Relaxed crystal structures

NpGe2Si (P4/mmm), relaxed in r2SCAN:
{"group": "P4/mmm", "cell": {"a": 4.141, "c": 4.271}, "sites": [["Np", "1a", 0, 0, 0], ["Si", "1c", 0.5, 0.5, 0], ["Ge", "2e", 0, 0.5, 0.5]]}

NpCu4Si2 (Cmmm), relaxed in r2SCAN:
{"group": "Cmmm", "cell": {"a": 3.986, "b": 12.815, "c": 4.017}, "sites": [["Np", "2a", 0, 0, 0], ["Si", "4j", 0, 0.4063, 0.5], ["Cu", "4i", 0, 0.3115, 0], ["Cu", "4j", 0, 0.1905, 0.5]]}

NpCu6Si2 (P4/mmm), relaxed in r2SCAN:
{"group": "P4/mmm", "cell": {"a": 4.009, "c": 7.817}, "sites": [["Np", "1a", 0, 0, 0], ["Si", "2h", 0.5, 0.5, 0.1525], ["Cu", "4i", 0, 0.5, 0.3119], ["Cu", "1b", 0, 0, 0.5], ["Cu", "1d", 0.5, 0.5, 0.5]]}

NpAl2Si (P4/mmm), relaxed in r2SCAN:
{"group": "P4/mmm", "cell": {"a": 4.111, "c": 4.293}, "sites": [["Np", "1a", 0, 0, 0], ["Si", "1c", 0.5, 0.5, 0], ["Al", "2e", 0, 0.5, 0.5]]}
